Relaxed structures from a DFT study of the 180° domain wall on (21-30) in wurtzite Al0.333Ga0.667N

They can include metastable forms and reference structures, such as a clean host or a free molecule. Learned potentials proposed many of the starting structures, and made any amorphous part.

The alloy with the wall at one place (Al36Ga72N108), relaxed in r2SCAN+rVV10:
216
Lattice="10.2293 0 0.001 0 8.3361 -0.0001 0.0025 2.9752 27.946" pbc="T T T"
N 7.807 0.266 0.341
N 2.733 0.243 0.384
Ga 4.704 0.255 0.408
Ga 9.799 0.267 0.378
N 0.166 2.044 0.699
Ga 2.142 2.01 0.741
Al 7.226 1.988 0.733
N 5.316 2.021 0.789
N 2.724 5.602 1.425
N 7.892 5.611 1.436
Al 9.799 5.605 1.419
Ga 4.696 5.607 1.452
N 0.164 7.354 1.725
Ga 2.107 7.384 1.745
Ga 7.234 7.386 1.731
N 5.295 7.396 1.799
Al 4.669 2.609 2.443
N 7.843 2.597 2.398
Ga 9.783 2.626 2.426
N 2.777 2.601 2.468
N 0.164 4.436 2.753
Ga 2.106 4.399 2.777
N 5.289 4.352 2.775
Ga 7.229 4.401 2.772
N 2.776 8.016 3.471
Al 4.674 7.992 3.481
N 7.84 7.963 3.496
Ga 9.783 7.99 3.467
N 0.253 1.434 3.796
Al 2.149 1.426 3.818
N 5.238 1.431 3.817
Ga 7.197 1.427 3.807
N 2.738 5.014 4.504
Ga 4.681 5.009 4.499
N 7.824 5.04 4.511
Ga 9.772 5.017 4.5
Ga 2.113 6.811 4.846
N 5.334 6.818 4.809
Al 7.234 6.797 4.849
N 0.167 6.815 4.88
N 2.747 1.978 5.534
Al 4.653 2.018 5.52
N 7.866 2.027 5.519
Ga 9.808 2.006 5.529
N 0.179 3.81 5.87
Ga 2.123 3.799 5.876
N 5.27 3.765 5.864
Ga 7.218 3.814 5.886
N 7.872 7.346 6.553
N 2.737 7.428 6.577
Ga 4.681 7.394 6.552
Al 9.779 7.396 6.564
N 0.2 0.801 6.938
Al 2.109 0.836 6.909
Ga 7.24 0.829 6.907
N 5.292 0.871 6.871
N 2.747 4.413 7.602
Ga 4.691 4.407 7.602
N 7.811 4.423 7.64
Ga 9.764 4.41 7.594
N 0.159 6.22 7.899
Ga 2.104 6.207 7.94
N 5.346 6.207 7.934
Al 7.243 6.2 7.928
N 2.705 1.39 8.619
Ga 4.66 1.435 8.616
Al 9.802 1.42 8.62
N 7.903 1.473 8.619
N 0.162 3.178 8.949
Ga 2.105 3.21 8.974
N 5.347 3.21 8.982
Al 7.243 3.211 8.973
N 7.848 6.785 9.618
N 2.701 6.811 9.691
Ga 4.66 6.797 9.658
Ga 9.797 6.806 9.653
N 0.194 8.622 10.005
Al 2.099 8.578 9.994
N 5.304 8.589 10.004
Ga 7.246 8.594 9.991
Ga 4.683 3.805 10.706
N 7.821 3.767 10.683
Ga 9.775 3.803 10.68
N 2.733 3.851 10.693
N 0.224 5.59 11.015
Al 2.119 5.604 11.021
N 5.289 5.609 11.047
Ga 7.225 5.588 11.014
N 2.714 9.138 11.693
Ga 4.66 9.178 11.738
N 7.902 9.215 11.721
Al 9.798 9.167 11.713
N 0.181 2.577 12.043
Ga 2.117 2.611 12.057
N 5.339 2.625 12.115
Al 7.231 2.613 12.063
N 2.707 6.228 12.707
N 7.866 6.196 12.747
Ga 9.803 6.213 12.748
Ga 4.653 6.203 12.786
N 0.191 8.014 13.05
Al 2.111 7.972 13.035
N 5.264 7.989 13.114
Ga 7.249 7.985 13.05
N 2.807 3.227 13.742
N 7.832 3.212 13.727
Ga 9.805 3.231 13.743
Al 4.713 3.233 13.785
N 0.184 4.992 14.095
Ga 2.156 4.985 14.077
Ga 7.246 4.981 14.108
N 5.258 4.977 14.152
Al 0.287 8.588 14.848
N 2.2 8.559 14.827
Al 5.396 8.596 14.891
N 7.293 8.574 14.895
Ga 2.84 1.977 15.221
N 4.833 2.003 15.228
Ga 7.923 1.996 15.242
N 9.905 1.965 15.207
Ga 0.255 5.608 15.929
N 2.23 5.6 15.912
Al 5.398 5.609 15.923
N 7.314 5.582 15.963
Ga 2.863 7.382 16.207
N 4.804 7.371 16.187
Ga 7.964 7.372 16.226
N 9.906 7.42 16.185
Ga 0.29 2.623 16.903
N 2.236 2.594 16.945
Al 5.398 2.627 16.909
N 7.29 2.667 16.938
N 4.811 4.393 17.226
Ga 2.869 4.401 17.257
Al 7.937 4.404 17.274
N 9.829 4.396 17.268
Ga 0.316 7.996 17.937
Ga 5.386 7.998 17.946
N 2.275 8.004 17.972
N 7.327 7.986 17.957
Al 2.865 9.768 18.293
N 4.769 9.825 18.298
Ga 7.942 9.784 18.312
N 9.881 9.775 18.294
Ga 0.282 4.988 18.994
N 2.235 5.04 18.979
Ga 5.416 4.991 18.981
N 7.369 4.96 18.994
Al 2.842 6.794 19.309
N 4.737 6.78 19.316
Ga 7.964 6.784 19.328
N 9.903 6.795 19.31
Ga 0.281 10.371 20.019
N 2.228 10.358 19.961
Al 5.409 10.373 20.001
N 7.311 10.38 20.056
Ga 2.856 3.816 20.35
N 4.811 3.789 20.389
Al 7.943 3.802 20.374
N 9.846 3.823 20.404
Ga 0.291 7.385 21.049
N 2.243 7.371 21.002
Ga 5.405 7.379 21.041
N 7.352 7.425 21.056
N 4.8 9.197 21.342
Ga 2.856 9.174 21.363
Al 7.947 9.186 21.382
N 9.842 9.17 21.388
Al 0.263 4.398 22.08
N 2.156 4.401 22.059
Al 5.419 4.401 22.069
N 7.317 4.367 22.072
Ga 2.856 6.178 22.406
N 4.816 6.154 22.44
Ga 7.951 6.182 22.423
N 9.901 6.152 22.416
Ga 0.266 9.784 23.109
N 2.216 9.766 23.092
Ga 5.422 9.775 23.088
N 7.377 9.8 23.074
Ga 2.837 3.23 23.441
N 4.785 3.245 23.413
Al 7.965 3.223 23.439
N 9.869 3.269 23.462
Ga 0.301 6.77 24.142
Al 5.391 6.774 24.134
N 2.247 6.756 24.153
N 7.284 6.776 24.151
N 4.811 8.539 24.456
Ga 2.861 8.564 24.463
Ga 7.952 8.572 24.468
N 9.891 8.559 24.481
N 7.361 3.772 25.146
Al 0.271 3.821 25.165
Ga 5.416 3.825 25.158
N 2.168 3.862 25.16
Al 2.838 5.59 25.511
N 4.734 5.616 25.486
Ga 7.974 5.58 25.524
N 9.915 5.573 25.552
Ga 0.274 9.178 26.217
N 2.207 9.18 26.181
Ga 5.419 9.18 26.2
N 7.357 9.208 26.213
Ga 2.81 10.966 26.49
N 4.786 10.961 26.511
Al 7.953 10.957 26.506
N 9.865 10.974 26.473
Al 0.292 6.224 27.206
N 2.203 6.199 27.161
Ga 5.371 6.213 27.212
N 7.35 6.171 27.243
Ga 2.812 7.964 27.537
Ga 7.95 7.952 27.549
N 9.94 7.948 27.593
N 4.786 7.986 27.558

The alloy with the wall at one place (Al36Ga72N108), relaxed in r2SCAN+rVV10:
216
Lattice="10.2293 0 -0.0014 0 8.3361 -0.0002 -0.0039 2.9748 27.946" pbc="T T T"
N 2.755 0.228 0.348
N 7.891 0.24 0.391
Al 4.661 0.263 0.381
Al 9.795 0.255 0.373
N 0.159 1.971 0.729
N 5.242 2.003 0.724
Ga 7.237 1.993 0.731
Ga 2.138 1.985 0.751
N 2.786 5.615 1.44
Al 4.696 5.605 1.428
Ga 9.791 5.619 1.44
N 7.807 5.574 1.453
N 0.174 7.416 1.698
Ga 2.112 7.385 1.728
N 5.257 7.383 1.69
Ga 7.202 7.376 1.723
Al 4.674 2.631 2.405
Ga 9.775 2.622 2.423
N 7.833 2.669 2.436
N 2.781 2.599 2.464
N 5.307 4.389 2.73
N 0.193 4.406 2.78
Ga 2.129 4.404 2.771
Al 7.202 4.408 2.776
Ga 4.642 8.003 3.444
N 2.69 8.003 3.493
N 7.849 7.994 3.453
Ga 9.796 8.001 3.454
Al 2.134 1.44 3.811
Ga 7.203 1.446 3.812
N 0.234 1.452 3.814
N 5.256 1.484 3.796
N 2.726 5.05 4.5
Ga 4.673 4.986 4.486
N 7.807 4.957 4.49
Ga 9.767 5.001 4.506
N 0.212 6.79 4.829
Al 2.11 6.799 4.825
N 5.288 6.792 4.813
Ga 7.225 6.787 4.829
N 2.782 2.028 5.481
Al 4.682 2.041 5.51
Ga 9.769 2.036 5.525
N 7.818 2.045 5.556
N 0.167 3.828 5.919
Ga 2.119 3.816 5.865
N 5.315 3.79 5.891
Al 7.22 3.808 5.876
N 2.715 7.373 6.516
Ga 4.663 7.39 6.548
N 7.828 7.429 6.56
Ga 9.78 7.381 6.558
N 5.319 0.861 6.843
N 0.178 0.842 6.906
Ga 2.118 0.845 6.875
Al 7.216 0.85 6.887
N 2.802 4.398 7.58
Al 4.693 4.402 7.573
N 7.863 4.376 7.567
Al 9.763 4.404 7.592
N 0.165 6.145 7.925
Ga 2.118 6.181 7.926
N 5.255 6.168 7.947
Ga 7.212 6.186 7.92
N 2.739 1.439 8.61
Ga 4.688 1.447 8.591
Ga 9.76 1.449 8.624
N 7.804 1.462 8.574
Al 7.24 3.227 8.945
N 5.342 3.251 8.92
Ga 2.094 3.232 8.951
N 0.139 3.27 8.973
Al 4.655 6.781 9.633
N 7.853 6.788 9.644
N 2.753 6.751 9.679
Ga 9.79 6.771 9.657
N 5.262 8.533 9.96
N 0.172 8.573 9.994
Ga 2.113 8.561 9.978
Ga 7.209 8.583 9.971
N 7.874 3.779 10.649
Ga 4.674 3.825 10.656
Al 9.772 3.826 10.683
N 2.732 3.862 10.676
Al 2.093 5.596 11.031
N 5.292 5.629 10.984
Ga 7.228 5.581 11.023
N 0.194 5.566 11.069
N 2.737 9.177 11.711
Ga 4.673 9.186 11.702
N 7.834 9.216 11.703
Ga 9.77 9.179 11.732
N 0.14 2.644 12
Ga 2.119 2.625 12.005
N 5.341 2.624 11.999
Al 7.254 2.631 12.009
N 2.702 6.187 12.696
Ga 4.682 6.226 12.707
N 7.878 6.186 12.728
Al 9.79 6.218 12.725
Ga 7.257 7.961 13.043
N 0.127 7.952 13.105
Ga 2.116 7.96 13.063
N 5.284 7.987 13.062
N 2.203 3.213 13.843
Ga 5.39 3.239 13.842
N 7.379 3.251 13.793
Ga 0.23 3.238 13.851
Ga 2.81 4.97 14.205
N 4.786 5.007 14.214
Al 7.942 4.981 14.181
N 9.854 5.015 14.18
Al 0.259 8.581 14.88
N 2.172 8.582 14.9
Ga 5.37 8.586 14.9
N 7.337 8.585 14.872
Ga 2.835 2.021 15.2
N 4.779 2.047 15.235
Ga 7.947 2.031 15.187
N 9.885 1.985 15.197
N 7.284 5.584 15.84
Ga 0.28 5.605 15.889
N 2.22 5.568 15.938
Al 5.392 5.585 15.887
N 4.778 7.332 16.228
Ga 2.837 7.378 16.237
Ga 7.952 7.375 16.222
N 9.892 7.41 16.207
Ga 0.278 2.621 16.931
Al 5.388 2.641 16.924
N 7.285 2.592 16.946
N 2.223 2.67 16.932
Al 2.86 4.404 17.279
N 4.772 4.409 17.256
Ga 7.918 4.403 17.259
N 9.858 4.411 17.267
Ga 0.267 7.996 17.958
N 2.211 7.989 17.966
Ga 5.404 7.983 17.951
N 7.35 8.017 17.959
Ga 2.831 9.788 18.312
N 4.777 9.794 18.257
Al 7.944 9.775 18.295
N 9.844 9.793 18.339
Ga 0.298 4.985 18.992
N 2.252 4.958 18.98
Al 5.364 4.991 18.969
N 7.26 5 18.985
Ga 2.844 6.779 19.335
N 4.795 6.754 19.321
Ga 7.938 6.786 19.338
N 9.88 6.774 19.322
N 7.353 10.324 20.006
Al 0.261 10.367 20.023
N 2.162 10.404 20.032
Ga 5.401 10.377 20
N 4.72 3.836 20.322
Al 2.816 3.809 20.37
Ga 7.958 3.809 20.353
N 9.911 3.788 20.397
Ga 5.413 7.384 21.05
Ga 0.256 7.388 21.056
N 2.198 7.386 21.054
N 7.368 7.403 21.098
Ga 2.824 9.186 21.397
N 4.765 9.177 21.374
Al 7.953 9.176 21.382
N 9.852 9.204 21.366
Al 0.281 4.404 22.081
N 2.187 4.368 22.074
Ga 5.381 4.404 22.064
N 7.329 4.448 22.073
N 9.852 6.146 22.41
Ga 2.824 6.182 22.432
N 4.763 6.196 22.43
Al 7.953 6.193 22.424
Ga 0.287 9.783 23.105
Ga 5.38 9.777 23.114
N 7.335 9.77 23.065
N 2.239 9.781 23.154
Ga 7.97 3.231 23.44
Al 2.806 3.222 23.455
N 4.705 3.23 23.451
N 9.923 3.264 23.466
N 7.358 6.745 24.129
Ga 0.265 6.773 24.14
N 2.212 6.828 24.157
Ga 5.401 6.789 24.157
Al 2.83 8.581 24.483
N 4.724 8.573 24.488
Ga 7.949 8.566 24.462
N 9.886 8.579 24.483
Al 0.286 3.814 25.18
N 2.186 3.784 25.161
Ga 5.381 3.814 25.179
N 7.322 3.851 25.162
N 9.836 5.546 25.504
Ga 2.832 5.588 25.521
Al 7.943 5.592 25.509
N 4.768 5.609 25.565
Ga 0.298 9.194 26.217
N 2.246 9.2 26.177
Ga 5.369 9.178 26.226
N 7.303 9.18 26.187
Al 2.823 10.956 26.502
N 4.739 10.963 26.545
Ga 7.941 10.955 26.492
N 9.932 10.995 26.527
Ga 0.229 6.211 27.207
N 2.198 6.21 27.221
Al 5.376 6.208 27.232
N 7.285 6.184 27.159
Ga 2.829 7.97 27.548
Ga 7.891 7.952 27.548
N 4.816 7.941 27.603
N 9.865 7.983 27.551

The alloy with the wall at one place (Al36Ga72N108), relaxed in r2SCAN+rVV10:
216
Lattice="10.2293 0 0 0 8.3361 0 -0.0076 2.9741 27.946" pbc="T T T"
N 2.756 0.226 0.347
N 7.892 0.238 0.39
Al 4.662 0.261 0.38
Al 9.796 0.253 0.373
N 0.16 1.969 0.727
Ga 2.139 1.983 0.75
N 5.243 2.001 0.723
Ga 7.238 1.991 0.731
N 2.787 5.613 1.439
Al 4.697 5.603 1.428
Ga 9.792 5.617 1.44
N 7.809 5.571 1.453
N 0.175 7.414 1.696
Ga 2.113 7.383 1.727
N 5.259 7.381 1.689
Ga 7.203 7.374 1.722
Al 4.676 2.629 2.405
Ga 9.777 2.62 2.422
N 7.834 2.667 2.435
N 2.783 2.597 2.463
N 5.308 4.387 2.731
N 0.194 4.404 2.778
Ga 2.13 4.402 2.771
Al 7.203 4.405 2.777
Ga 4.644 8.001 3.444
N 2.692 8.002 3.491
N 7.851 7.992 3.452
Ga 9.798 7.999 3.453
Al 2.136 1.439 3.809
Ga 7.204 1.444 3.812
N 0.236 1.45 3.811
N 5.258 1.482 3.796
N 2.728 5.048 4.501
Ga 4.675 4.984 4.487
N 7.809 4.954 4.49
Ga 9.77 4.998 4.506
N 0.215 6.788 4.825
Al 2.112 6.797 4.824
N 5.29 6.79 4.813
Ga 7.226 6.785 4.828
N 2.785 2.027 5.479
Al 4.684 2.04 5.51
Ga 9.771 2.034 5.523
N 7.82 2.042 5.556
N 0.169 3.825 5.918
Ga 2.121 3.814 5.866
N 5.318 3.789 5.894
Al 7.222 3.806 5.877
N 2.718 7.372 6.514
Ga 4.666 7.387 6.549
N 7.83 7.426 6.558
Ga 9.783 7.378 6.554
N 5.322 0.858 6.842
N 0.181 0.839 6.9
Ga 2.121 0.844 6.873
Al 7.219 0.846 6.887
N 2.804 4.397 7.582
Al 4.696 4.4 7.578
N 7.865 4.373 7.57
Al 9.767 4.403 7.593
N 0.168 6.145 7.918
Ga 2.12 6.18 7.922
Ga 7.212 6.184 7.916
N 5.257 6.168 7.951
N 2.745 1.437 8.605
Ga 4.691 1.447 8.589
Ga 9.761 1.449 8.614
N 7.807 1.455 8.575
N 5.344 3.248 8.926
Al 7.241 3.218 8.945
Ga 2.098 3.228 8.953
N 0.142 3.264 8.971
Al 4.656 6.777 9.644
N 7.863 6.791 9.64
N 2.76 6.757 9.677
Ga 9.793 6.769 9.654
N 5.275 8.528 9.958
N 0.181 8.57 9.978
Ga 2.119 8.563 9.98
Ga 7.217 8.579 9.985
Ga 4.676 3.832 10.667
N 7.879 3.764 10.652
Al 9.772 3.831 10.681
N 2.738 3.861 10.68
N 0.18 5.56 11.024
Al 2.104 5.591 10.997
N 5.277 5.626 10.972
Ga 7.253 5.564 10.978
N 2.73 9.199 11.682
Ga 4.702 9.207 11.67
N 7.832 9.216 11.697
Ga 9.812 9.206 11.691
Ga 2.124 2.625 12.015
N 5.352 2.631 12.011
Al 7.26 2.619 12.023
N 0.148 2.659 12.002
Al 0.258 6.2 12.806
N 2.17 6.178 12.788
Ga 5.371 6.207 12.819
N 7.346 6.155 12.824
Ga 7.933 7.936 13.15
Ga 2.784 7.947 13.159
N 9.923 7.94 13.168
N 4.756 7.971 13.159
N 7.383 3.248 13.806
Ga 0.229 3.24 13.857
N 2.207 3.224 13.85
Ga 5.389 3.23 13.858
N 9.837 5.041 14.14
Ga 2.832 5 14.161
N 4.767 5.014 14.205
Al 7.949 4.994 14.156
Al 0.268 8.572 14.838
N 2.156 8.578 14.868
Ga 5.39 8.574 14.861
N 7.318 8.576 14.85
Ga 2.831 2.027 15.204
N 4.779 2.036 15.241
Ga 7.943 2.031 15.197
N 9.885 1.98 15.195
N 7.284 5.576 15.84
Ga 0.278 5.607 15.884
N 2.223 5.565 15.927
Al 5.385 5.583 15.899
N 4.781 7.336 16.226
Ga 2.833 7.377 16.237
Ga 7.946 7.369 16.229
N 9.892 7.417 16.199
Ga 0.276 2.615 16.928
Al 5.385 2.633 16.927
N 2.22 2.665 16.934
N 7.282 2.586 16.951
Al 2.855 4.404 17.27
N 4.769 4.403 17.258
Ga 7.915 4.401 17.256
N 9.857 4.409 17.258
Ga 5.399 7.981 17.947
Ga 0.263 7.995 17.95
N 2.209 7.989 17.962
N 7.347 8.016 17.96
Ga 2.83 9.786 18.313
N 4.774 9.791 18.261
Al 7.943 9.772 18.299
N 9.842 9.791 18.34
Ga 0.296 4.984 18.986
N 2.25 4.956 18.976
Al 5.361 4.988 18.97
N 7.258 4.996 18.985
Ga 2.842 6.776 19.331
N 4.792 6.751 19.32
Ga 7.936 6.783 19.337
N 9.879 6.773 19.318
N 7.351 10.322 20.008
Al 0.26 10.365 20.022
N 2.16 10.402 20.033
Ga 5.4 10.374 20.003
N 4.718 3.834 20.323
Al 2.814 3.808 20.368
Ga 7.957 3.806 20.353
N 9.91 3.787 20.394
Ga 5.411 7.381 21.048
Ga 0.254 7.385 21.052
N 2.197 7.384 21.051
N 7.366 7.4 21.097
Ga 2.822 9.183 21.396
N 4.763 9.174 21.375
Al 7.952 9.173 21.382
N 9.851 9.201 21.366
Al 0.28 4.403 22.078
N 2.185 4.367 22.072
Ga 5.379 4.402 22.064
N 7.328 4.446 22.072
N 9.851 6.144 22.409
Ga 2.822 6.181 22.43
N 4.761 6.194 22.43
Al 7.952 6.191 22.423
Ga 0.286 9.78 23.104
Ga 5.379 9.774 23.114
N 7.334 9.768 23.065
N 2.238 9.779 23.153
Ga 7.969 3.229 23.439
Al 2.806 3.22 23.453
N 4.704 3.227 23.451
N 9.922 3.263 23.465
N 7.357 6.742 24.129
Ga 0.264 6.771 24.138
N 2.211 6.826 24.155
Ga 5.4 6.787 24.156
Al 2.83 8.579 24.483
N 4.723 8.571 24.488
Ga 7.948 8.564 24.462
N 9.886 8.577 24.483
Al 0.285 3.812 25.178
N 2.186 3.782 25.16
Ga 5.381 3.812 25.179
N 7.322 3.849 25.162
N 9.836 5.544 25.504
Ga 2.832 5.586 25.52
Al 7.943 5.59 25.509
N 4.768 5.607 25.564
Ga 0.298 9.192 26.216
N 2.247 9.198 26.176
Ga 5.369 9.175 26.226
N 7.303 9.177 26.187
Al 2.823 10.954 26.501
N 4.739 10.961 26.545
Ga 7.941 10.953 26.492
N 9.932 10.993 26.526
Ga 0.23 6.209 27.205
N 2.198 6.209 27.22
Al 5.377 6.206 27.232
N 7.285 6.182 27.158
Ga 2.83 7.968 27.548
Ga 7.892 7.95 27.548
N 4.817 7.939 27.603
N 9.865 7.981 27.552

The alloy with the wall at one place (Al36Ga72N108), relaxed in r2SCAN+rVV10:
216
Lattice="10.2293 0 0 0 8.3361 0 -0.0076 2.9741 27.946" pbc="T T T"
N 2.759 0.228 0.35
N 7.895 0.239 0.395
Al 4.665 0.262 0.383
Al 9.799 0.255 0.377
N 0.163 1.971 0.73
N 5.245 2.003 0.726
Ga 7.241 1.993 0.734
Ga 2.142 1.985 0.752
N 2.79 5.614 1.442
Al 4.7 5.605 1.43
Ga 9.795 5.619 1.443
N 7.812 5.573 1.457
N 0.178 7.416 1.7
Ga 2.116 7.385 1.73
N 5.262 7.382 1.692
Ga 7.206 7.376 1.726
Al 4.678 2.63 2.408
Ga 9.78 2.622 2.425
N 7.837 2.669 2.438
N 2.785 2.599 2.465
N 5.311 4.388 2.733
N 0.197 4.405 2.782
Ga 2.133 4.403 2.774
Al 7.206 4.407 2.78
Ga 4.647 8.002 3.447
N 2.695 8.003 3.494
N 7.854 7.994 3.457
Ga 9.801 8.001 3.458
Al 2.138 1.44 3.812
Ga 7.207 1.446 3.815
N 0.238 1.452 3.814
N 5.26 1.483 3.797
N 2.731 5.049 4.503
Ga 4.678 4.985 4.489
N 7.812 4.956 4.493
Ga 9.772 5 4.509
N 0.217 6.79 4.83
Al 2.115 6.798 4.827
N 5.293 6.792 4.816
Ga 7.229 6.786 4.834
N 2.787 2.028 5.481
Al 4.687 2.041 5.512
Ga 9.774 2.036 5.526
N 7.823 2.044 5.558
N 0.172 3.827 5.921
Ga 2.124 3.816 5.868
N 5.32 3.79 5.895
Al 7.225 3.808 5.88
N 2.72 7.373 6.517
Ga 4.668 7.388 6.551
N 7.833 7.428 6.565
Ga 9.785 7.38 6.561
N 5.325 0.86 6.843
N 0.183 0.841 6.904
Ga 2.123 0.845 6.874
Al 7.221 0.849 6.889
N 2.807 4.398 7.583
Al 4.698 4.402 7.578
N 7.868 4.375 7.573
Al 9.769 4.405 7.595
N 0.17 6.146 7.927
Ga 2.124 6.181 7.927
Ga 7.218 6.185 7.928
N 5.261 6.168 7.952
N 2.745 1.439 8.607
Ga 4.692 1.446 8.59
Ga 9.765 1.449 8.621
N 7.81 1.461 8.575
N 5.348 3.249 8.925
Ga 2.102 3.231 8.957
Al 7.246 3.225 8.953
N 0.145 3.268 8.973
Al 4.663 6.778 9.641
N 2.76 6.755 9.679
N 7.859 6.788 9.655
Ga 9.797 6.77 9.663
N 5.269 8.535 9.959
N 0.178 8.577 9.989
Ga 2.12 8.566 9.977
Ga 7.214 8.586 9.974
Ga 4.679 3.824 10.657
N 7.877 3.769 10.659
Al 9.781 3.829 10.677
N 2.731 3.854 10.681
Al 2.103 5.596 11.021
N 5.293 5.629 10.994
Ga 7.234 5.576 11.029
N 0.197 5.571 11.071
N 2.738 9.186 11.706
Ga 4.678 9.178 11.699
N 7.836 9.218 11.706
Ga 9.775 9.174 11.724
Ga 2.1 2.634 12.049
N 5.358 2.626 12.033
Al 7.245 2.635 12.049
N 0.161 2.65 12.018
N 2.729 6.179 12.705
Ga 4.666 6.196 12.748
N 7.896 6.157 12.773
Al 9.787 6.199 12.756
Ga 2.12 7.966 13.049
Ga 7.262 7.957 13.038
N 0.126 7.951 13.093
N 5.283 7.976 13.055
N 2.748 3.227 13.749
Ga 4.723 3.246 13.747
N 7.806 3.263 13.732
Ga 9.793 3.265 13.747
N 0.164 5.038 14.089
Ga 2.138 4.988 14.099
N 5.322 5.019 14.123
Al 7.235 4.996 14.1
Al 0.255 8.591 14.866
N 2.163 8.574 14.89
Ga 5.367 8.586 14.89
N 7.331 8.572 14.869
Ga 2.81 1.996 15.238
Ga 7.907 2.007 15.226
N 9.891 1.984 15.204
N 4.788 2.025 15.263
Ga 0.258 5.62 15.936
N 2.241 5.569 15.95
Al 5.385 5.59 15.922
N 7.302 5.593 15.892
N 4.776 7.332 16.225
Ga 2.839 7.368 16.227
Ga 7.954 7.372 16.226
N 9.89 7.422 16.206
Ga 0.272 2.622 16.917
Al 5.388 2.637 16.923
N 2.212 2.673 16.938
N 7.281 2.595 16.962
Al 2.863 4.406 17.269
N 4.77 4.402 17.259
Ga 7.92 4.404 17.268
N 9.854 4.407 17.275
Ga 5.404 7.986 17.949
Ga 0.269 8.004 17.959
N 2.213 7.99 17.96
N 7.35 8.021 17.963
Ga 2.832 9.786 18.316
N 4.776 9.794 18.263
Al 7.946 9.774 18.306
N 9.845 9.798 18.341
Ga 0.302 4.986 18.998
N 2.255 4.956 18.978
Al 5.365 4.989 18.974
N 7.259 4.998 18.996
Ga 2.845 6.779 19.33
N 4.795 6.753 19.319
Ga 7.937 6.787 19.339
N 9.882 6.776 19.321
N 7.354 10.325 20.014
Al 0.262 10.369 20.024
N 2.163 10.404 20.034
Ga 5.402 10.376 20.004
N 4.721 3.835 20.326
Al 2.818 3.809 20.371
Ga 7.959 3.809 20.36
N 9.913 3.789 20.401
Ga 5.414 7.383 21.049
Ga 0.257 7.388 21.055
N 2.2 7.385 21.052
N 7.369 7.403 21.101
Ga 2.825 9.185 21.398
N 4.766 9.176 21.378
Al 7.955 9.175 21.386
N 9.854 9.204 21.369
Al 0.283 4.405 22.084
N 2.189 4.368 22.075
Ga 5.383 4.403 22.067
N 7.331 4.448 22.079
N 9.854 6.146 22.413
Ga 2.826 6.183 22.432
N 4.764 6.197 22.431
Al 7.955 6.193 22.427
Ga 0.289 9.782 23.107
Ga 5.382 9.776 23.116
N 7.337 9.77 23.069
N 2.241 9.78 23.155
Ga 7.972 3.231 23.444
Al 2.809 3.222 23.456
N 4.707 3.229 23.454
N 9.925 3.264 23.47
N 7.36 6.745 24.132
Ga 0.267 6.774 24.141
N 2.215 6.827 24.157
Ga 5.403 6.789 24.158
Al 2.833 8.58 24.485
N 4.726 8.573 24.491
Ga 7.951 8.566 24.465
N 9.889 8.579 24.486
Al 0.289 3.814 25.182
N 2.189 3.784 25.163
Ga 5.384 3.814 25.182
N 7.325 3.851 25.166
N 9.839 5.546 25.507
Ga 2.835 5.588 25.522
Al 7.946 5.592 25.512
N 4.771 5.609 25.567
Ga 0.301 9.194 26.219
N 2.25 9.2 26.178
Ga 5.372 9.177 26.229
N 7.306 9.179 26.191
Al 2.826 10.956 26.504
N 4.742 10.963 26.547
Ga 7.944 10.955 26.496
N 9.935 10.995 26.53
Ga 0.233 6.211 27.208
N 2.201 6.21 27.222
Al 5.38 6.208 27.234
N 7.289 6.184 27.161
N 4.82 7.941 27.605
Ga 2.833 7.97 27.55
Ga 7.895 7.952 27.551
N 9.869 7.983 27.555
